Relaxed structures: P4/nmm CaHBr(001) on C2/c Bi2Ti4O11(100)

4 cells of CaHBr(001) on 1 of Bi2Ti4O11(100), with [100] along [010]; the film is strained by −1.0% and −2.7% in the plane and +2.6% along its normal. The learned potential PET-MAD placed the film on the substrate, for up to three pairs of terminations. DFT then relaxed up to 6 Å on each side of the interface, with the rest of the substrate held and the rest of the film rigid, and the same atoms of each slab alone.

The interface (12 Bi, 24 Br, 24 Ca, 24 H, 66 O and 24 Ti atoms), relaxed in r2SCAN+rVV10:
174
Lattice="3.8013 0 0 0 14.9409 0 0 0 61.44" pbc="T T F"
O 0.897 12.089 6.694
Bi 2.529 13.514 6.808
O 0.992 0.028 7.486
O 2.89 9.566 7.915
Bi 0.699 11.033 8.506
O 2.816 12.539 8.673
O 0.941 7.75 9.095
Ti 0.943 0.494 9.248
Ti 2.821 8.238 9.176
O 2.855 0.276 9.405
O 2.841 6.326 10.001
O 0.952 13.799 10.239
O 0.959 2.046 10.263
Ti 0.947 6.221 10.518
O 2.845 9.29 10.598
Ti 2.845 13.602 10.572
O 0.912 4.558 11.276
O 2.929 11.907 11.301
Ti 0.952 2.815 11.875
O 0.939 7.163 12.014
Ti 2.844 10.309 12.133
O 2.853 14.481 12.134
O 2.848 2.563 12.31
O 0.956 10.121 12.475
O 0.937 1.188 13.313
O 2.864 8.659 13.313
Ti 2.821 0.916 13.422
Ti 0.98 8.387 13.422
Bi 3.107 5.431 13.877
Bi 0.695 12.902 13.877
O 0.98 3.974 13.967
O 2.821 11.444 13.967
O 0.902 6.822 14.648
O 2.899 14.292 14.648
O 2.803 1.829 15.217
O 0.998 9.3 15.217
O 2.881 4.677 15.898
O 0.921 12.148 15.898
Bi 1.206 3.22 15.988
Bi 2.595 10.691 15.988
Ti 2.881 0.265 16.442
Ti 0.92 7.735 16.442
O 2.838 7.463 16.551
O 0.963 14.934 16.551
O 0.942 5.995 17.422
O 2.859 13.466 17.422
O 2.848 1.547 17.801
Ti 2.851 5.801 17.786
O 0.953 9.018 17.801
Ti 0.95 13.271 17.786
O 2.763 4.129 18.577
O 1.038 11.599 18.577
Ti 2.851 2.457 19.368
O 2.848 6.71 19.353
Ti 0.95 9.927 19.368
O 0.953 14.181 19.353
O 0.942 2.263 19.732
O 2.859 9.733 19.732
O 2.838 0.794 20.603
O 0.963 8.265 20.603
Ti 0.92 0.523 20.712
Ti 2.881 7.993 20.712
Bi 1.206 5.038 21.167
Bi 2.595 12.508 21.167
O 2.881 3.58 21.256
O 0.921 11.051 21.256
O 2.803 6.428 21.937
O 0.998 13.899 21.937
O 0.902 1.436 22.506
O 2.899 8.906 22.506
O 0.98 4.284 23.187
O 2.821 11.754 23.187
Bi 3.107 2.826 23.277
Bi 0.695 10.297 23.277
Ti 2.821 7.341 23.732
Ti 0.98 14.812 23.732
O 0.938 7.096 23.799
O 2.852 14.548 23.928
O 2.843 5.618 24.682
O 0.946 13.137 24.826
O 0.94 1.253 25.013
Ti 0.951 5.428 25.015
O 2.854 8.559 25.149
Ti 2.842 12.902 25.277
O 0.865 3.826 25.83
O 2.875 11.156 25.88
Ti 0.957 2.139 26.576
O 0.948 6.444 26.557
Ti 2.847 9.497 26.646
O 2.847 1.927 26.905
O 2.841 13.678 26.89
O 0.947 9.391 27.163
O 0.947 0.536 27.773
Ti 2.858 0.292 27.899
Ti 0.968 7.493 27.991
O 2.846 7.985 28.076
O 0.969 3.216 28.435
Bi 3.082 4.694 28.624
O 0.88 6.154 29.245
O 2.827 0.75 29.666
Bi 1.22 2.178 30.283
O 2.88 3.621 30.414
Br 0.916 7.387 33.208
Br 0.916 11.139 33.215
Br 0.916 14.884 33.242
Br 0.922 3.645 33.332
Ca 2.818 5.546 34.603
Ca 2.817 9.256 34.581
Ca 2.817 12.989 34.605
Ca 2.82 1.785 34.683
H 0.918 1.779 35.95
H 2.82 3.67 35.94
H 0.917 5.536 35.912
H 2.817 7.402 35.913
H 0.916 9.262 35.897
H 2.817 11.123 35.908
H 0.916 12.994 35.907
H 2.818 14.846 35.933
Ca 0.918 3.67 37.234
Ca 0.917 7.399 37.217
Ca 0.917 11.12 37.214
Ca 0.917 14.852 37.248
Br 2.818 1.79 38.574
Br 2.818 5.525 38.574
Br 2.818 9.26 38.574
Br 2.818 12.995 38.574
Br 0.917 3.657 41.311
Br 0.917 7.392 41.311
Br 0.917 11.127 41.311
Br 0.917 14.863 41.311
Ca 2.818 1.789 42.668
Ca 2.818 5.524 42.668
Ca 2.818 9.26 42.668
Ca 2.818 12.995 42.668
H 0.917 1.789 43.983
H 2.818 3.656 43.99
H 0.917 5.524 43.983
H 2.818 7.392 43.99
H 0.917 9.259 43.983
H 2.818 11.127 43.99
H 0.917 12.995 43.983
H 2.818 14.862 43.99
Ca 0.917 3.657 45.304
Ca 0.917 7.392 45.304
Ca 0.917 11.127 45.304
Ca 0.917 14.863 45.304
Br 2.818 1.79 46.661
Br 2.818 5.525 46.661
Br 2.818 9.26 46.661
Br 2.818 12.995 46.661
Br 0.917 3.657 49.398
Br 0.917 7.392 49.398
Br 0.917 11.127 49.398
Br 0.917 14.863 49.398
Ca 2.813 1.792 50.739
Ca 2.813 5.527 50.739
Ca 2.813 9.262 50.739
Ca 2.813 12.997 50.739
H 0.917 1.792 52.049
H 0.917 5.527 52.049
H 0.917 9.262 52.049
H 0.917 12.997 52.049
H 2.812 3.658 52.057
H 2.812 7.393 52.057
H 2.812 11.129 52.057
H 2.812 14.864 52.057
Ca 0.916 3.66 53.361
Ca 0.916 7.396 53.361
Ca 0.916 11.131 53.361
Ca 0.916 14.866 53.361
Br 2.816 1.794 54.748
Br 2.816 5.529 54.748
Br 2.816 9.265 54.748
Br 2.816 13 54.748

The strained slab of P4/nmm CaHBr(001) alone (24 Br, 24 Ca and 24 H atoms), relaxed in r2SCAN+rVV10:
72
Lattice="3.8013 0 0 0 14.9409 0 0 0 34.56" pbc="T T F"
Br 0.916 3.656 6.517
Br 0.916 7.391 6.517
Br 0.916 11.126 6.517
Br 0.916 14.861 6.517
Ca 2.817 1.788 7.902
Ca 2.817 5.523 7.902
Ca 2.817 9.258 7.902
Ca 2.817 12.993 7.902
H 0.916 1.787 9.207
H 2.818 3.653 9.214
H 0.916 5.522 9.207
H 2.818 7.388 9.214
H 0.916 9.257 9.207
H 2.818 11.124 9.214
H 0.916 12.992 9.207
H 2.818 14.859 9.214
Ca 0.917 3.654 10.526
Ca 0.917 7.389 10.526
Ca 0.917 11.124 10.526
Ca 0.917 14.86 10.526
Br 2.818 1.784 11.869
Br 2.818 5.519 11.869
Br 2.818 9.255 11.869
Br 2.818 12.99 11.869
Br 0.917 3.652 14.607
Br 0.917 7.387 14.607
Br 0.917 11.122 14.607
Br 0.917 14.857 14.607
Ca 2.818 1.784 15.963
Ca 2.818 5.519 15.963
Ca 2.818 9.255 15.963
Ca 2.818 12.99 15.963
H 0.917 1.784 17.278
H 2.818 3.651 17.286
H 0.917 5.519 17.278
H 2.818 7.386 17.286
H 0.917 9.254 17.278
H 2.818 11.122 17.286
H 0.917 12.989 17.278
H 2.818 14.857 17.286
Ca 0.917 3.652 18.6
Ca 0.917 7.387 18.6
Ca 0.917 11.122 18.6
Ca 0.917 14.857 18.6
Br 2.818 1.784 19.956
Br 2.818 5.519 19.956
Br 2.818 9.255 19.956
Br 2.818 12.99 19.956
Br 0.917 3.652 22.694
Br 0.917 7.387 22.694
Br 0.917 11.122 22.694
Br 0.917 14.857 22.694
Ca 2.813 1.786 24.034
Ca 2.813 5.521 24.034
Ca 2.813 9.257 24.034
Ca 2.813 12.992 24.034
H 0.917 1.786 25.345
H 0.917 5.522 25.345
H 0.917 9.257 25.345
H 0.917 12.992 25.345
H 2.813 3.653 25.353
H 2.813 7.388 25.353
H 2.813 11.123 25.353
H 2.813 14.859 25.353
Ca 0.916 3.655 26.656
Ca 0.916 7.39 26.656
Ca 0.916 11.126 26.656
Ca 0.916 14.861 26.656
Br 2.817 1.789 28.043
Br 2.817 5.524 28.043
Br 2.817 9.259 28.043
Br 2.817 12.995 28.043
